Relaxed surfaces of Sr6Rh (Pnma)

Miller indices refer to the conventional cell with roughly a = 14.0 Å, b = 12.8 Å, c = 7.4 Å. A slab's termination, or an adsorbate's site, needn't be the most stable one. Unless it was free, the lattice is the bulk crystal's, which may come from another functional.

A (010) slab (4 Rh and 24 Sr atoms), relaxed in RPBE:
28
Lattice="7.3937 0 0 0 14.0378 0 0 0 25.9873" pbc="T T F"
Sr 1.811 0.154 7.534
Sr 1.886 7.173 7.534
Sr 6.572 3.39 7.578
Sr 4.518 10.409 7.578
Rh 0.525 1.746 9.587
Rh 3.172 8.765 9.587
Sr 2.839 3.549 9.695
Sr 5.508 7.011 9.72
Sr 0.858 10.567 9.695
Sr 5.583 14.03 9.72
Sr 1.825 0.127 11.789
Sr 6.646 3.406 11.79
Sr 1.872 7.146 11.789
Sr 4.444 10.425 11.79
Sr 2.949 3.613 14.197
Sr 5.522 6.892 14.198
Sr 0.747 10.632 14.197
Sr 5.569 13.911 14.198
Sr 1.811 0.008 16.267
Sr 6.535 3.47 16.292
Sr 1.886 7.027 16.267
Sr 4.555 10.489 16.292
Rh 4.222 5.273 16.401
Rh 6.869 12.292 16.401
Sr 2.876 3.629 18.409
Sr 0.821 10.648 18.409
Sr 5.508 6.865 18.454
Sr 5.583 13.884 18.454

A (010) slab with H added as an adsorbate (1 H, 4 Rh and 24 Sr atoms), relaxed in RPBE with the first 18 atoms held:
29
Lattice="7.3937 0 0 0 14.0378 0 0 0 25.9873" pbc="T T F"
Sr 1.811 0.154 6.284
Sr 6.572 3.39 6.328
Sr 1.886 7.173 6.284
Sr 4.518 10.409 6.328
Rh 0.525 1.746 8.337
Rh 3.172 8.765 8.337
Sr 2.839 3.549 8.445
Sr 0.858 10.567 8.445
Sr 5.508 7.011 8.47
Sr 5.583 14.03 8.47
Sr 1.825 0.127 10.539
Sr 6.646 3.406 10.54
Sr 1.872 7.146 10.539
Sr 4.444 10.425 10.54
Sr 2.949 3.613 12.947
Sr 5.522 6.892 12.948
Sr 0.747 10.632 12.947
Sr 5.569 13.911 12.948
Sr 1.823 0.11 14.966
H 1.66 2.604 15.013
Sr 6.668 3.449 14.965
Sr 1.956 7.072 15.024
Rh 4.304 5.303 15.117
Sr 4.591 10.502 15.063
Rh 6.879 12.337 15.154
Sr 2.861 3.546 16.952
Sr 5.618 6.796 17.199
Sr 0.84 10.712 17.161
Sr 5.559 13.9 17.222

A (010) slab with H added as an adsorbate (1 H, 4 Rh and 24 Sr atoms), relaxed in RPBE with the first 18 atoms held:
29
Lattice="7.3937 0 0 0 14.0378 0 0 0 25.9873" pbc="T T F"
Sr 1.811 0.154 6.284
Sr 6.572 3.39 6.328
Sr 1.886 7.173 6.284
Sr 4.518 10.409 6.328
Rh 0.525 1.746 8.337
Rh 3.172 8.765 8.337
Sr 2.839 3.549 8.445
Sr 0.858 10.567 8.445
Sr 5.508 7.011 8.47
Sr 5.583 14.03 8.47
Sr 1.825 0.127 10.539
Sr 6.646 3.406 10.54
Sr 1.872 7.146 10.539
Sr 4.444 10.425 10.54
Sr 2.949 3.613 12.947
Sr 5.522 6.892 12.948
Sr 0.747 10.632 12.947
Sr 5.569 13.911 12.948
Sr 6.553 3.501 15.019
Sr 1.905 7.02 14.983
Rh 4.236 5.293 15.138
Rh 6.843 12.342 15.14
Sr 1.836 14.015 15.057
Sr 4.575 10.444 15.307
Sr 2.887 3.688 17.176
Sr 5.596 6.934 17.213
Sr 0.526 10.529 17.173
Sr 5.648 14.027 17.193
H 5.729 9.389 17.316

A (010) slab with H added as an adsorbate (1 H, 4 Rh and 24 Sr atoms), relaxed in RPBE with the first 18 atoms held:
29
Lattice="7.3937 0 0 0 14.0378 0 0 0 25.9873" pbc="T T F"
Sr 1.811 0.154 6.284
Sr 6.572 3.39 6.328
Sr 1.886 7.173 6.284
Sr 4.518 10.409 6.328
Rh 0.525 1.746 8.337
Rh 3.172 8.765 8.337
Sr 2.839 3.549 8.445
Sr 0.858 10.567 8.445
Sr 5.508 7.011 8.47
Sr 5.583 14.03 8.47
Sr 1.825 0.127 10.539
Sr 6.646 3.406 10.54
Sr 1.872 7.146 10.539
Sr 4.444 10.425 10.54
Sr 2.949 3.613 12.947
Sr 5.522 6.892 12.948
Sr 0.747 10.632 12.947
Sr 5.569 13.911 12.948
Sr 1.798 0.027 14.974
Sr 1.876 7.008 15.01
Sr 6.519 3.467 15.056
Sr 4.536 10.446 15.089
Rh 4.22 5.28 15.154
Rh 6.844 12.288 15.187
H 0.2 12.929 16.583
Sr 2.858 3.644 17.169
Sr 5.513 6.838 17.242
Sr 0.817 10.563 17.174
Sr 5.381 13.871 17.212

A (010) slab with OH added as an adsorbate (1 H, 1 O, 4 Rh and 24 Sr atoms), relaxed in RPBE with the first 18 atoms held:
30
Lattice="7.3937 0 0 0 14.0378 0 0 0 25.9873" pbc="T T F"
Sr 1.811 0.154 6.284
Sr 6.572 3.39 6.328
Sr 1.886 7.173 6.284
Sr 4.518 10.409 6.328
Rh 0.525 1.746 8.337
Rh 3.172 8.765 8.337
Sr 2.839 3.549 8.445
Sr 0.858 10.567 8.445
Sr 5.508 7.011 8.47
Sr 5.583 14.03 8.47
Sr 1.825 0.127 10.539
Sr 6.646 3.406 10.54
Sr 1.872 7.146 10.539
Sr 4.444 10.425 10.54
Sr 2.949 3.613 12.947
Sr 5.522 6.892 12.948
Sr 0.747 10.632 12.947
Sr 5.569 13.911 12.948
Sr 6.554 3.491 14.992
Sr 1.914 7.015 14.965
Rh 4.24 5.286 15.134
Rh 6.843 12.359 15.136
Sr 1.844 14.007 15.066
Sr 4.59 10.425 15.326
Sr 5.656 0.019 17.194
Sr 2.88 3.682 17.164
Sr 0.496 10.545 17.21
Sr 5.645 6.873 17.254
O 5.688 9.342 17.462
H 5.121 9.708 18.169

A (010) slab with OH added as an adsorbate (1 H, 1 O, 4 Rh and 24 Sr atoms), relaxed in RPBE with the first 18 atoms held:
30
Lattice="7.3937 0 0 0 14.0378 0 0 0 25.9873" pbc="T T F"
Sr 1.811 0.154 6.284
Sr 6.572 3.39 6.328
Sr 1.886 7.173 6.284
Sr 4.518 10.409 6.328
Rh 0.525 1.746 8.337
Rh 3.172 8.765 8.337
Sr 2.839 3.549 8.445
Sr 0.858 10.567 8.445
Sr 5.508 7.011 8.47
Sr 5.583 14.03 8.47
Sr 1.825 0.127 10.539
Sr 6.646 3.406 10.54
Sr 1.872 7.146 10.539
Sr 4.444 10.425 10.54
Sr 2.949 3.613 12.947
Sr 5.522 6.892 12.948
Sr 0.747 10.632 12.947
Sr 5.569 13.911 12.948
Sr 4.533 10.505 15.021
Sr 1.843 14.026 14.986
Sr 6.53 3.437 15.07
Sr 1.889 7.035 15.06
Rh 6.865 12.298 15.053
Rh 4.231 5.268 15.163
Sr 2.919 3.606 17.18
Sr 5.519 6.859 17.219
Sr 0.677 10.795 17.376
Sr 5.731 13.732 17.426
O 6.923 12.257 18.885
H 6.931 12.243 19.854

A (010) slab with N added as an adsorbate (1 N, 4 Rh and 24 Sr atoms), relaxed in RPBE with the first 18 atoms held:
29
Lattice="7.3937 0 0 0 14.0378 0 0 0 25.9873" pbc="T T F"
Sr 1.811 0.154 6.284
Sr 6.572 3.39 6.328
Sr 1.886 7.173 6.284
Sr 4.518 10.409 6.328
Rh 0.525 1.746 8.337
Rh 3.172 8.765 8.337
Sr 2.839 3.549 8.445
Sr 0.858 10.567 8.445
Sr 5.508 7.011 8.47
Sr 5.583 14.03 8.47
Sr 1.825 0.127 10.539
Sr 6.646 3.406 10.54
Sr 1.872 7.146 10.539
Sr 4.444 10.425 10.54
Sr 2.949 3.613 12.947
Sr 5.522 6.892 12.948
Sr 0.747 10.632 12.947
Sr 5.569 13.911 12.948
Sr 1.897 7.021 15.015
Rh 6.873 12.31 15.031
Sr 6.506 3.414 15.122
Sr 4.463 10.635 15.104
Sr 1.916 13.931 15.135
Rh 4.256 5.289 15.179
N 3.181 12.264 16.4
Sr 2.918 3.72 17.219
Sr 5.549 6.955 17.184
Sr 1.319 11.005 17.152
Sr 5.045 13.505 17.185

A (010) slab with N added as an adsorbate (1 N, 4 Rh and 24 Sr atoms), relaxed in RPBE with the first 18 atoms held:
29
Lattice="7.3937 0 0 0 14.0378 0 0 0 25.9873" pbc="T T F"
Sr 1.811 0.154 6.284
Sr 6.572 3.39 6.328
Sr 1.886 7.173 6.284
Sr 4.518 10.409 6.328
Rh 0.525 1.746 8.337
Rh 3.172 8.765 8.337
Sr 2.839 3.549 8.445
Sr 0.858 10.567 8.445
Sr 5.508 7.011 8.47
Sr 5.583 14.03 8.47
Sr 1.825 0.127 10.539
Sr 6.646 3.406 10.54
Sr 1.872 7.146 10.539
Sr 4.444 10.425 10.54
Sr 2.949 3.613 12.947
Sr 5.522 6.892 12.948
Sr 0.747 10.632 12.947
Sr 5.569 13.911 12.948
Sr 2.059 7.116 15.033
Sr 4.624 9.995 15.03
Sr 1.755 14.025 15.018
Sr 6.56 3.438 15.063
N 4.485 7.5 15.117
Rh 6.845 12.205 15.148
Rh 4.28 5.226 15.156
Sr 5.608 6.954 17.146
Sr 2.925 3.632 17.182
Sr 0.878 10.727 17.21
Sr 5.46 13.733 17.164

A (010) slab (4 Rh and 24 Sr atoms), relaxed in RPBE with the first 18 atoms held:
28
Lattice="7.3937 0 0 0 14.0378 0 0 0 25.9873" pbc="T T F"
Sr 1.811 0.154 6.284
Sr 6.572 3.39 6.328
Sr 1.886 7.173 6.284
Sr 4.518 10.409 6.328
Rh 0.525 1.746 8.337
Rh 3.172 8.765 8.337
Sr 2.839 3.549 8.445
Sr 0.858 10.567 8.445
Sr 5.508 7.011 8.47
Sr 5.583 14.03 8.47
Sr 1.825 0.127 10.539
Sr 6.646 3.406 10.54
Sr 1.872 7.146 10.539
Sr 4.444 10.425 10.54
Sr 2.949 3.613 12.947
Sr 5.522 6.892 12.948
Sr 0.747 10.632 12.947
Sr 5.569 13.911 12.948
Sr 1.81 0.009 15.019
Sr 6.531 3.468 15.046
Sr 1.883 7.025 15.019
Sr 4.561 10.487 15.048
Rh 4.222 5.276 15.154
Rh 6.868 12.296 15.159
Sr 2.882 3.629 17.169
Sr 5.514 6.863 17.214
Sr 0.822 10.656 17.17
Sr 5.568 13.878 17.216
